Relaxed point defects in Zr7Li8N12 (C2/m)

Each is one defect in a periodic cell, named by the atoms that it adds and removes. Nearby atoms may have rearranged, and its site needn't be the most stable one. Unless it was free, the lattice is the bulk crystal's, which may come from another functional.

One N vacancy (Li32N47Zr28), relaxed in r2SCAN:
107
Lattice="-11.2674 0 0.001 28.1684 9.7579 -0.0025 -15.0236 0 -10.6417" pbc="T T T"
Zr -15.02 0 -10.637
Li -9.392 3.256 -10.632
Li -3.759 6.502 -10.633
N -22.443 0 -9.236
N -16.785 0 -9.21
N -19.77 1.543 -9.24
N -14.145 1.526 -9.207
N -11.318 3.338 -9.244
N -5.683 3.331 -9.236
N -8.354 4.877 -9.246
N -2.72 4.881 -9.246
N -5.684 6.42 -9.245
N -0.049 6.427 -9.236
N 2.756 8.232 -9.208
N 8.398 8.215 -9.243
Zr -13.006 0 -8.159
Zr -16.034 1.748 -8.154
Zr 0.867 8.009 -8.155
Zr -18.748 0 -8.036
Zr -10.307 1.642 -8.024
Zr -13.165 3.223 -8.036
Zr -7.539 3.265 -8.028
Zr -4.697 4.908 -8.031
Zr 0.937 4.85 -8.031
Zr -1.906 6.493 -8.029
Zr 3.736 6.535 -8.037
Zr 6.594 8.116 -8.026
N -20.648 0 -6.791
N -12.21 1.616 -6.833
N -6.561 1.631 -6.833
N -3.765 3.242 -6.834
N -9.39 3.251 -6.815
N -6.574 4.885 -6.794
N -0.94 4.873 -6.794
N 1.869 6.516 -6.834
N 7.511 6.507 -6.816
N 4.691 8.142 -6.835
N 10.34 8.127 -6.834
Li -16.931 0 -5.953
Li -11.27 0 -5.954
Li -5.635 3.253 -5.952
Li -0.001 6.505 -5.952
Li -8.441 1.607 -5.932
Li -14.065 1.656 -5.945
Li -0.024 3.253 -5.933
Li -2.809 4.863 -5.941
Li 2.825 4.895 -5.942
Li 5.61 6.505 -5.934
Li 14.103 8.102 -5.947
Li 8.46 8.151 -5.934
Li -9.412 0 -4.672
Li -12.2 1.598 -4.669
Li -6.552 1.618 -4.674
Li -3.759 3.258 -4.674
Li 1.882 3.263 -4.679
Li -0.952 4.882 -4.677
Li 4.681 4.876 -4.677
Li 1.875 6.499 -4.674
Li 7.516 6.495 -4.68
Li 10.349 8.14 -4.676
Li 15.969 8.16 -4.672
Li -15.036 0 -4.591
N -11.271 0 -3.818
N -5.634 0 -3.828
N -8.45 1.63 -3.797
N -2.822 1.623 -3.798
N -0.002 3.249 -3.799
N -5.636 3.252 -3.789
N 2.809 4.878 -3.829
N 8.443 4.88 -3.829
N 5.632 6.508 -3.8
N 11.266 6.506 -3.79
N 8.451 8.128 -3.798
N 14.079 8.134 -3.8
Zr -13.151 0 -2.567
Zr -7.52 0 -2.586
Zr -4.687 1.644 -2.579
Zr 0.947 1.634 -2.582
Zr -1.869 3.241 -2.587
Zr 3.764 3.243 -2.594
Zr 0.928 4.878 -2.59
Zr 6.561 4.88 -2.591
Zr 9.398 6.515 -2.594
Zr 15.032 6.517 -2.588
Zr 12.214 8.114 -2.581
Zr 17.848 8.124 -2.584
N -9.492 0 -1.367
N -3.861 0 -1.359
N -6.524 1.537 -1.371
N -0.884 1.54 -1.369
N 1.931 3.343 -1.369
N 7.564 3.338 -1.375
N 4.59 4.885 -1.373
N 10.224 4.873 -1.373
N 7.565 6.415 -1.369
N 13.198 6.42 -1.376
N 16.017 8.218 -1.371
N 21.644 8.22 -1.374
Zr -5.613 0 -0.002
Li -2.872 1.647 -0.025
Li 2.866 1.665 -0.032
Li 0.007 3.309 -0.032
Zr 2.805 4.858 -0.007
Zr 8.438 4.9 -0.007
Li 16.908 6.449 -0.033
Li 14.029 8.11 -0.026
Li 19.767 8.093 -0.034
